Relaxed structures: Fm-3m Mg2Sn(110) on I-42d CuGaS2(101)

3 cells of Mg2Sn(110) on 3 of CuGaS2(101), with [001] along [11-1]; the film is strained by +1.5% and −4.5% in the plane and +1.2% along its normal. The learned potential PET-MAD placed the film on the substrate, for up to three pairs of terminations. DFT then relaxed up to 6 Å on each side of the interface, with the rest of the substrate held and the rest of the film rigid, and the same atoms of each slab alone.

The interface (30 Cu, 30 Ga, 60 Mg, 60 S and 30 Sn atoms), relaxed in r2SCAN+rVV10:
210
Lattice="-2.6528 5.8653 0 -13.2638 -5.8653 0 0 0 60.48" pbc="T T F"
S -12.258 1.563 7.112
S -6.952 1.563 7.112
S -1.647 1.563 7.112
Cu -13.337 -5.598 7.667
Cu -10.684 0.267 7.667
Cu -5.378 0.267 7.667
Cu -13.569 -3.011 8.319
Cu -8.263 -3.011 8.319
Cu -5.611 2.854 8.319
S -14.495 -0.915 8.618
S -9.19 -0.915 8.618
S -3.884 -0.915 8.618
Ga -13.179 0.956 9.069
Ga -7.873 0.956 9.069
Ga -2.568 0.956 9.069
S -11.903 -3.18 9.775
S -9.251 2.685 9.775
S -3.945 2.685 9.775
Ga -10.619 -1.379 10.364
Ga -5.313 -1.379 10.364
Ga -2.66 4.486 10.364
S -11.946 0.38 10.949
S -6.64 0.38 10.949
S -1.335 0.38 10.949
Cu -13.263 -3.727 11.526
Cu -10.61 2.138 11.526
Cu -5.305 2.138 11.526
S -14.588 -1.967 12.126
S -9.282 -1.967 12.126
S -6.629 3.899 12.126
Cu -13.264 -0.2 12.717
Cu -7.958 -0.2 12.717
Cu -2.653 -0.2 12.717
S -11.937 -4.301 13.306
S -9.285 1.565 13.306
S -3.979 1.565 13.306
Ga -10.611 -2.533 13.9
Ga -7.958 3.332 13.9
Ga -2.653 3.332 13.9
S -11.94 -0.767 14.492
S -6.634 -0.767 14.492
S -3.982 5.098 14.492
Ga -13.264 -4.866 15.083
Ga -10.611 0.999 15.083
Ga -5.306 0.999 15.083
S -9.285 -3.099 15.677
S -6.632 2.767 15.677
S -1.326 2.767 15.677
Cu -13.264 -1.333 16.266
Cu -7.958 -1.333 16.266
Cu -5.306 4.532 16.266
S -14.588 0.433 16.857
S -9.282 0.433 16.857
S -3.977 0.433 16.857
Cu -10.611 -3.666 17.449
Cu -7.958 2.199 17.449
Cu -2.653 2.199 17.449
S -11.937 -1.901 18.038
S -6.632 -1.901 18.038
S -3.979 3.964 18.038
Ga -10.611 -0.134 18.632
Ga -5.306 -0.134 18.632
Ga -2.653 5.732 18.632
S -11.94 1.633 19.223
S -6.634 1.633 19.223
S -1.329 1.633 19.223
Ga -13.264 -2.466 19.815
Ga -7.958 -2.466 19.815
Ga -5.306 3.399 19.815
S -14.59 -0.699 20.409
S -9.285 -0.699 20.409
S -3.979 -0.699 20.409
Cu -13.264 1.066 20.998
Cu -7.958 1.066 20.998
Cu -2.653 1.066 20.998
S -11.935 -3.033 21.589
S -9.282 2.832 21.589
S -3.977 2.832 21.589
Cu -10.611 -1.267 22.181
Cu -5.306 -1.267 22.181
Cu -2.653 4.599 22.181
S -11.937 0.499 22.77
S -6.632 0.499 22.77
S -1.326 0.499 22.77
Ga -13.264 -3.599 23.364
Ga -10.611 2.266 23.364
Ga -5.306 2.266 23.364
S -14.593 -1.833 23.955
S -9.287 -1.833 23.955
S -6.634 4.032 23.955
Ga -13.259 -0.056 24.532
Ga -2.652 -0.072 24.538
Ga -7.96 -0.063 24.554
S -11.94 -4.162 25.147
S -3.986 1.678 25.119
S -9.331 1.653 25.192
Cu -10.614 -2.395 25.747
Cu -8.007 3.429 25.689
Cu -2.721 3.468 25.667
S -6.634 -0.665 26.321
S -11.931 -0.592 26.304
S -3.962 5.258 26.303
Cu -13.33 -4.655 26.899
Cu -5.261 1.074 26.916
Cu -10.504 1.066 27.143
S -6.626 2.826 27.372
S -1.391 2.972 27.435
S -9.295 -3.024 27.516
Ga -13.438 -1.035 27.954
Ga -5.301 4.525 28.005
Ga -7.962 -1.266 28.075
S -3.906 0.488 28.626
S -12.041 -5.149 28.738
S -9.073 0.497 28.961
Ga -10.72 -3.277 29.297
Ga -2.377 2.109 29.314
Ga -7.284 2.162 29.553
S -6.534 -2.135 29.715
S -12.094 -1.412 29.676
S -3.995 3.855 29.8
Mg -4.897 1.755 30.962
Mg -14.67 0.475 31.326
Mg -8.908 -0.448 31.388
Mg -2.98 -1.118 31.576
Sn -1.466 1.298 31.63
Sn -5.837 -0.726 31.726
Mg -7.397 -3.221 31.785
Sn -10.111 -3.068 31.81
Mg -12.965 -2.419 31.752
Sn -13.928 -0.864 33.917
Mg -0.88 -0.385 33.928
Sn -9.441 0.98 33.946
Sn -5.065 2.972 33.86
Mg -11.011 -1.436 33.978
Mg -2.237 2.584 33.991
Mg -7.883 3.473 33.987
Mg -6.671 0.601 34.091
Mg -12.27 1.405 34.126
Sn -10.345 -2.865 36.365
Mg -13.215 -2.375 36.366
Sn -5.924 -0.91 36.365
Mg -8.794 -0.419 36.366
Mg -14.549 0.556 36.364
Sn -1.503 1.045 36.365
Mg -4.373 1.536 36.366
Mg -10.128 2.511 36.364
Mg -5.706 4.466 36.364
Mg -11.012 -1.399 38.776
Sn -13.882 -0.91 38.777
Mg -6.591 0.556 38.776
Sn -9.461 1.045 38.777
Mg -12.331 1.536 38.778
Mg -2.169 2.511 38.776
Sn -5.04 3 38.777
Mg -7.91 3.491 38.778
Mg -3.488 5.446 38.778
Sn -10.345 -2.865 41.188
Mg -13.215 -2.375 41.19
Sn -5.924 -0.91 41.188
Mg -8.794 -0.419 41.19
Mg -14.549 0.556 41.188
Sn -1.503 1.045 41.188
Mg -4.373 1.536 41.19
Mg -10.128 2.511 41.188
Mg -5.706 4.466 41.188
Mg -11.012 -1.399 43.599
Sn -13.882 -0.91 43.6
Mg -6.591 0.556 43.599
Sn -9.461 1.045 43.6
Mg -12.331 1.536 43.601
Mg -2.169 2.511 43.599
Sn -5.04 3 43.6
Mg -7.91 3.491 43.601
Mg -3.488 5.446 43.601
Sn -10.345 -2.865 46.012
Mg -13.215 -2.375 46.013
Sn -5.924 -0.91 46.012
Mg -8.794 -0.419 46.013
Mg -14.549 0.556 46.011
Sn -1.503 1.045 46.012
Mg -4.373 1.536 46.013
Mg -10.128 2.511 46.011
Mg -5.706 4.466 46.011
Mg -11.012 -1.399 48.423
Sn -13.882 -0.91 48.424
Mg -6.591 0.556 48.423
Sn -9.461 1.045 48.424
Mg -12.331 1.536 48.425
Mg -2.169 2.511 48.423
Sn -5.04 3 48.424
Mg -7.91 3.491 48.425
Mg -3.488 5.446 48.425
Sn -10.345 -2.862 50.823
Sn -5.924 -0.907 50.823
Sn -1.502 1.048 50.823
Mg -13.231 -2.331 50.888
Mg -8.81 -0.376 50.888
Mg -14.527 0.517 50.888
Mg -4.388 1.579 50.888
Mg -10.106 2.472 50.888
Mg -5.684 4.427 50.888
Mg -11.051 -1.306 53.1
Mg -6.63 0.649 53.1
Mg -12.282 1.451 53.101
Mg -2.208 2.604 53.1
Mg -7.861 3.406 53.101
Mg -3.439 5.361 53.101
Sn -13.879 -0.906 53.387
Sn -9.457 1.05 53.387
Sn -5.036 3.005 53.387

The strained slab of Fm-3m Mg2Sn(110) alone (60 Mg and 30 Sn atoms), relaxed in r2SCAN+rVV10:
90
Lattice="-2.6528 5.8653 0 -13.2638 -5.8653 0 0 0 35.84" pbc="T T F"
Sn -10.362 -2.866 6.913
Sn -5.941 -0.911 6.913
Sn -1.52 1.044 6.913
Mg -11.963 -5.212 7.19
Mg -7.542 -3.256 7.19
Mg -13.183 -2.476 7.19
Mg -3.12 -1.301 7.19
Mg -8.762 -0.521 7.19
Mg -4.34 1.434 7.19
Mg -9.714 -4.291 9.431
Mg -5.293 -2.336 9.431
Mg -11.011 -1.443 9.431
Mg -0.871 -0.381 9.431
Mg -6.59 0.512 9.431
Mg -2.169 2.467 9.431
Sn -13.899 -0.912 9.456
Sn -9.478 1.043 9.456
Sn -5.057 2.998 9.456
Sn -10.365 -2.869 11.89
Mg -13.235 -2.378 11.892
Sn -5.944 -0.913 11.89
Mg -8.813 -0.423 11.892
Mg -14.568 0.552 11.89
Sn -1.522 1.042 11.89
Mg -4.392 1.532 11.892
Mg -10.147 2.507 11.89
Mg -5.726 4.463 11.89
Mg -11.031 -1.403 14.302
Sn -13.902 -0.914 14.302
Mg -6.61 0.552 14.302
Sn -9.481 1.042 14.302
Mg -12.35 1.532 14.303
Mg -2.189 2.507 14.302
Sn -5.059 2.997 14.302
Mg -7.929 3.487 14.303
Mg -3.508 5.442 14.303
Sn -10.365 -2.869 16.714
Mg -13.235 -2.378 16.715
Sn -5.944 -0.913 16.714
Mg -8.813 -0.423 16.715
Mg -14.568 0.552 16.713
Sn -1.522 1.042 16.714
Mg -4.392 1.532 16.715
Mg -10.147 2.507 16.713
Mg -5.726 4.463 16.713
Mg -11.031 -1.403 19.125
Sn -13.902 -0.914 19.126
Mg -6.61 0.552 19.125
Sn -9.481 1.042 19.126
Mg -12.35 1.532 19.127
Mg -2.189 2.507 19.125
Sn -5.059 2.997 19.126
Mg -7.929 3.487 19.127
Mg -3.508 5.442 19.127
Sn -10.365 -2.869 21.538
Mg -13.235 -2.378 21.539
Sn -5.944 -0.913 21.538
Mg -8.813 -0.423 21.539
Mg -14.568 0.552 21.537
Sn -1.522 1.042 21.538
Mg -4.392 1.532 21.539
Mg -10.147 2.507 21.537
Mg -5.726 4.463 21.537
Mg -11.031 -1.403 23.949
Sn -13.902 -0.914 23.949
Mg -6.61 0.552 23.949
Sn -9.481 1.042 23.949
Mg -2.189 2.507 23.949
Sn -5.059 2.997 23.949
Mg -12.35 1.532 23.951
Mg -7.929 3.487 23.951
Mg -3.508 5.442 23.951
Sn -10.364 -2.866 26.349
Sn -5.943 -0.911 26.349
Sn -1.522 1.044 26.349
Mg -13.25 -2.334 26.414
Mg -8.829 -0.379 26.414
Mg -14.546 0.514 26.414
Mg -4.408 1.576 26.414
Mg -10.125 2.469 26.414
Mg -5.704 4.424 26.414
Mg -11.07 -1.309 28.626
Mg -6.649 0.646 28.626
Mg -12.301 1.447 28.627
Mg -2.228 2.601 28.626
Mg -7.88 3.402 28.627
Mg -3.459 5.358 28.627
Sn -13.898 -0.909 28.912
Sn -9.477 1.046 28.912
Sn -5.056 3.001 28.912

The interface (30 Cu, 30 Ga, 60 Mg, 60 S and 30 Sn atoms), relaxed in r2SCAN+rVV10:
210
Lattice="-2.6528 5.8653 0 -13.2638 -5.8653 0 0 0 60.48" pbc="T T F"
S -14.59 -0.834 7.012
S -9.284 -0.834 7.012
S -3.979 -0.834 7.012
S -11.998 -3.13 8
S -9.345 2.735 8
S -4.04 2.735 8
Ga -13.644 0.771 8.138
Ga -8.339 0.771 8.138
Ga -3.034 0.771 8.138
Ga -10.619 -1.472 8.692
Ga -5.313 -1.472 8.692
Ga -2.661 4.394 8.692
S -11.863 0.371 9.421
S -6.557 0.371 9.421
S -1.252 0.371 9.421
Cu -13.165 -3.69 9.881
Cu -10.512 2.175 9.881
Cu -5.207 2.175 9.881
S -14.603 -1.992 10.522
S -9.297 -1.992 10.522
S -6.644 3.873 10.522
Cu -13.297 -0.219 11.103
Cu -7.991 -0.219 11.103
Cu -2.686 -0.22 11.103
S -11.937 -4.296 11.715
S -9.284 1.569 11.715
S -3.979 1.569 11.715
Ga -10.611 -2.533 12.304
Ga -7.958 3.332 12.304
Ga -2.653 3.332 12.304
S -11.94 -0.767 12.896
S -6.634 -0.767 12.896
S -3.982 5.098 12.896
Ga -13.264 -4.866 13.487
Ga -10.611 0.999 13.487
Ga -5.306 0.999 13.487
S -9.285 -3.099 14.081
S -6.632 2.767 14.081
S -1.326 2.767 14.081
Cu -13.264 -1.333 14.67
Cu -7.958 -1.333 14.67
Cu -5.306 4.532 14.67
S -14.588 0.433 15.262
S -9.282 0.433 15.262
S -3.977 0.433 15.262
Cu -10.611 -3.666 15.853
Cu -7.958 2.199 15.853
Cu -2.653 2.199 15.853
S -11.937 -1.901 16.443
S -6.632 -1.901 16.443
S -3.979 3.964 16.443
Ga -10.611 -0.134 17.036
Ga -5.306 -0.134 17.036
Ga -2.653 5.732 17.036
S -11.94 1.633 17.628
S -6.634 1.633 17.628
S -1.329 1.633 17.628
Ga -13.264 -2.466 18.219
Ga -7.958 -2.466 18.219
Ga -5.306 3.399 18.219
S -14.59 -0.699 18.813
S -9.285 -0.699 18.813
S -3.979 -0.699 18.813
Cu -13.264 1.066 19.402
Cu -7.958 1.066 19.402
Cu -2.653 1.066 19.402
S -11.935 -3.033 19.994
S -9.282 2.832 19.994
S -3.977 2.832 19.994
Cu -10.611 -1.267 20.585
Cu -5.306 -1.267 20.585
Cu -2.653 4.599 20.585
S -11.937 0.499 21.174
S -6.632 0.499 21.174
S -1.326 0.499 21.174
Ga -13.264 -3.599 21.768
Ga -10.611 2.266 21.768
Ga -5.306 2.266 21.768
S -14.593 -1.833 22.36
S -9.287 -1.833 22.36
S -6.634 4.032 22.36
Ga -13.264 -0.067 22.951
Ga -7.958 -0.067 22.951
Ga -2.653 -0.067 22.951
S -11.937 -4.165 23.545
S -9.285 1.701 23.545
S -3.979 1.701 23.545
Cu -10.611 -2.4 24.134
Cu -7.958 3.466 24.134
Cu -2.653 3.466 24.134
S -11.956 -0.627 24.739
S -3.918 5.251 24.671
S -6.662 -0.66 24.753
Cu -13.254 -4.705 25.326
Cu -10.591 1.101 25.35
Cu -5.277 1.064 25.319
S -6.587 2.858 25.849
S -9.325 -3.004 25.885
S -14.537 -2.911 25.903
Ga -5.176 4.561 26.438
Ga -8.018 -1.26 26.52
Ga -13.332 -1.051 26.523
S -3.777 0.521 26.959
S -12.043 -5.211 27.195
S -9.371 0.469 27.187
Ga -10.757 -3.364 27.638
Ga -7.893 2.161 27.605
Ga -2.505 2.27 27.704
S -6.555 -1.907 28.214
Cu -5.426 -0.04 28.224
S -3.75 4.143 28.185
S -12.026 -1.56 28.348
Cu -10.759 0.286 29.15
Cu -15.655 -0.025 29.258
S -6.52 1.548 29.258
S -9.543 -3.76 29.436
S -1.405 1.675 29.621
Cu -5.051 3.201 29.637
Cu -13.672 -2.138 29.826
Cu -7.533 -2.905 29.926
Mg -11.621 -1.163 31.498
Sn -14.473 -0.511 31.589
Mg -1.445 -0.12 31.583
Sn -9.824 1.089 31.627
Mg -2.715 2.877 31.57
Mg -5.689 -2.22 31.724
Mg -6.969 0.914 31.659
Mg -10.072 -4.158 31.778
Sn -5.557 3.401 32.033
Mg -7.953 -3.136 34.025
Sn -10.843 -2.512 33.993
Mg -13.758 -2.022 34.013
Sn -6.369 -0.665 34.047
Sn -1.954 1.406 34.034
Mg -12.399 -4.986 34.08
Mg -9.194 -0.141 34.135
Mg -3.488 -0.989 34.247
Mg -4.81 1.826 34.169
Mg -10.135 -4.019 36.499
Mg -5.714 -2.064 36.499
Mg -11.469 -1.089 36.497
Sn -14.339 -0.599 36.498
Mg -1.292 -0.109 36.499
Mg -7.047 0.867 36.497
Sn -9.918 1.356 36.498
Mg -2.626 2.822 36.497
Sn -5.497 3.311 36.498
Mg -12.353 -4.999 38.909
Mg -7.932 -3.044 38.909
Sn -10.802 -2.554 38.91
Mg -13.672 -2.064 38.911
Mg -3.51 -1.089 38.909
Sn -6.381 -0.599 38.91
Mg -9.251 -0.109 38.911
Sn -1.96 1.356 38.91
Mg -4.829 1.846 38.911
Mg -10.135 -4.019 41.323
Mg -5.714 -2.064 41.323
Mg -11.469 -1.089 41.321
Sn -14.339 -0.599 41.322
Mg -1.292 -0.109 41.323
Mg -7.047 0.867 41.321
Sn -9.918 1.356 41.322
Mg -2.626 2.822 41.321
Sn -5.497 3.311 41.322
Mg -12.353 -4.999 43.733
Mg -7.932 -3.044 43.733
Sn -10.802 -2.554 43.733
Mg -13.672 -2.064 43.735
Mg -3.51 -1.089 43.733
Sn -6.381 -0.599 43.733
Mg -9.251 -0.109 43.735
Sn -1.96 1.356 43.733
Mg -4.829 1.846 43.735
Mg -10.135 -4.019 46.146
Mg -5.714 -2.064 46.146
Mg -11.469 -1.089 46.144
Sn -14.339 -0.599 46.145
Mg -1.292 -0.109 46.146
Mg -7.047 0.867 46.144
Sn -9.918 1.356 46.145
Mg -2.626 2.822 46.144
Sn -5.497 3.311 46.145
Mg -12.353 -4.999 48.556
Mg -7.932 -3.044 48.556
Sn -10.802 -2.554 48.557
Mg -13.672 -2.064 48.558
Mg -3.51 -1.089 48.556
Sn -6.381 -0.599 48.557
Mg -9.251 -0.109 48.558
Sn -1.96 1.356 48.557
Mg -4.829 1.846 48.558
Mg -10.151 -3.975 51.021
Mg -5.729 -2.02 51.021
Mg -11.447 -1.127 51.021
Sn -14.339 -0.596 50.957
Mg -1.308 -0.065 51.021
Mg -7.025 0.828 51.021
Sn -9.917 1.359 50.957
Mg -2.604 2.783 51.021
Sn -5.496 3.314 50.957
Mg -12.392 -4.905 53.234
Mg -7.971 -2.95 53.234
Mg -13.623 -2.149 53.235
Mg -3.549 -0.995 53.234
Mg -9.202 -0.194 53.235
Mg -4.78 1.762 53.235
Sn -10.798 -2.55 53.52
Sn -6.377 -0.595 53.52
Sn -1.956 1.36 53.52
